Relaxed surfaces of AgAlSnTe4 (I-4)

Miller indices refer to the conventional cell with roughly a = 6.4 Å, c = 11.7 Å. A slab's termination, or an adsorbate's site, needn't be the most stable one. Unless it was free, the lattice is the bulk crystal's, which may come from another functional.

A (101) slab (3 Ag, 3 Al, 3 Sn and 12 Te atoms), relaxed in r2SCAN+rVV10 with the first 10 atoms held:
21
Lattice="6.2497 0 0 -3.1248 6.6863 0 0 0 30.4408" pbc="T T F"
Te 1.631 6.018 11.53
Ag 3.125 3.765 12.191
Te 1.488 1.58 12.725
Al 0 6.378 13.572
Te -1.631 4.488 14.424
Sn 0 2.305 14.953
Te 4.762 0.055 15.608
Te 1.631 3.097 17.055
Ag 3.125 0.845 17.716
Te -1.637 5.345 18.25
Te 1.746 4.589 7.445
Te 1.481 0.599 8.462
Al 2.801 2.743 8.851
Sn -0.041 5.277 9.459
Te -1.297 2.878 10.223
Al -0.021 3.447 19.116
Te 4.609 1.549 19.923
Sn 3.193 6.112 20.559
Te 1.702 3.766 21.102
Ag -0.083 5.34 22.208
Te 1.106 0.234 22.91

A (100) slab (4 Ag, 4 Al, 4 Sn and 16 Te atoms), relaxed in r2SCAN+rVV10:
28
Lattice="6.2497 0 0 0 11.8223 0 0 0 27.0483" pbc="T T F"
Te 2.184 8.035 7.212
Te 4.375 9.835 7.403
Sn 2.581 0.218 8.577
Al 0.222 8.865 8.969
Ag 2.754 6.319 9.237
Te 4.623 1.541 10.143
Te 1.532 4.166 10.309
Te 4.862 7.464 10.499
Te 1.651 10.263 10.585
Ag 6.064 0.014 11.945
Al 3.184 2.809 11.888
Sn 0.079 5.743 12.083
Te 4.62 9.982 13.438
Te 1.466 1.612 13.539
Te 1.658 7.524 13.509
Te 4.755 4.071 13.61
Sn 3.046 11.654 14.965
Ag 3.31 5.925 15.103
Al 6.19 8.72 15.161
Te 4.512 1.553 16.549
Te 1.474 4.351 16.464
Te 1.592 10.078 16.739
Te 4.752 7.452 16.905
Ag 0.371 0.408 17.812
Al 2.903 2.953 18.079
Sn 0.544 6.129 18.471
Te 4.999 3.923 19.646
Te 0.94 2.124 19.836

A (101) slab (3 Ag, 3 Al, 3 Sn and 12 Te atoms), relaxed in r2SCAN+rVV10 with the first 7 atoms held:
21
Lattice="6.2497 0 0 -3.1248 6.6863 0 0 0 29.5287" pbc="T T F"
Te 1.631 6.018 12.725
Ag 3.125 3.765 13.386
Te 1.488 1.58 13.92
Al 0 6.378 14.767
Te -1.631 4.488 15.619
Sn 0 2.305 16.148
Te 4.762 0.055 16.804
Te 4.784 2.403 7.112
Ag 5.843 0.292 8.336
Te 1.581 4.491 8.4
Al 3.313 2.614 9.18
Te 1.621 0.753 10.098
Sn 0.024 5.186 10.603
Te 4.795 2.971 11.35
Te 1.629 3.115 18.239
Ag 3.092 0.842 18.91
Te -1.737 5.382 19.286
Al -0.083 3.523 20.215
Te 4.58 1.624 21.125
Sn 3.102 6.081 21.628
Te 1.255 4.12 22.349

A (103) slab (4 Ag, 4 Al, 4 Sn and 16 Te atoms), relaxed in r2SCAN+rVV10 with the first 10 atoms held:
28
Lattice="6.2497 0 0 -3.1248 11.0825 0 0 0 27.5267" pbc="T T F"
Te 1.631 2.792 11.71
Te 1.637 6.672 12.273
Sn 3.125 8.949 12.827
Te 4.619 0.023 13.456
Al 0 2.086 13.66
Te 4.613 4.144 13.867
Ag 0 6.306 14.493
Te -1.494 8.588 15.044
Te 1.637 1.386 15.606
Sn 3.125 3.662 16.16
Te 2.226 3.011 7.621
Te 1.27 7.863 8.002
Ag 2.628 5.601 8.489
Te 4.191 1.305 8.648
Sn -0.015 3.159 9.498
Al 0.128 7.427 10.187
Te 4.704 5.344 10.267
Te -1.616 9.422 10.536
Ag 3.15 0.505 11.153
Te 1.415 5.752 16.828
Al 3.215 7.691 16.974
Te 1.32 9.733 17.344
Ag 0.254 0.622 17.905
Al 3.097 0.726 18.291
Te 4.531 2.86 18.427
Te -1.762 6.947 19.03
Sn 0.272 8.726 19.951
Te 1.654 0.049 20.248

A (213) slab (5 Ag, 5 Al, 5 Sn and 20 Te atoms), relaxed in r2SCAN+rVV10 with the first 12 atoms held:
35
Lattice="7.3804 0 0 2.6461 13.7218 0 0 0 25.5134" pbc="T T F"
Te 3.326 1.457 10.773
Sn 7.38 12.809 11.1
Te 7.408 3.457 11.474
Te 3.447 5.777 11.76
Ag 4.734 3.357 12.24
Te 7.402 7.919 12.673
Al 8.425 5.491 12.81
Te 3.326 9.996 13.053
Sn 4.734 7.626 13.38
Te 7.408 11.996 13.754
Te 0.801 0.594 14.039
Ag 4.734 11.896 14.52
Te 6.053 2.772 7.252
Te 2.457 4.68 7.813
Ag 7.083 0.838 8.671
Al 3.925 2.842 8.675
Te 5.508 6.96 8.77
Te 2.771 8.813 8.753
Sn 7.257 4.864 8.975
Te 6.208 10.863 9.56
Ag 7.653 8.357 9.838
Al 3.74 10.424 10.427
Te 2.758 12.933 10.668
Al 5.761 0.375 15.003
Te 4.603 2.744 15.076
Te 8.073 4.894 15.396
Sn 1.893 2.39 15.779
Ag 2.162 7.061 16.1
Te 4.897 7.095 16.177
Te 8.472 9.565 16.328
Al 5.925 9.439 16.605
Te 4.869 11.598 17.378
Te 8.67 13.72 17.688
Te 0.801 1.616 18.301
Sn 2.249 11.028 18.549
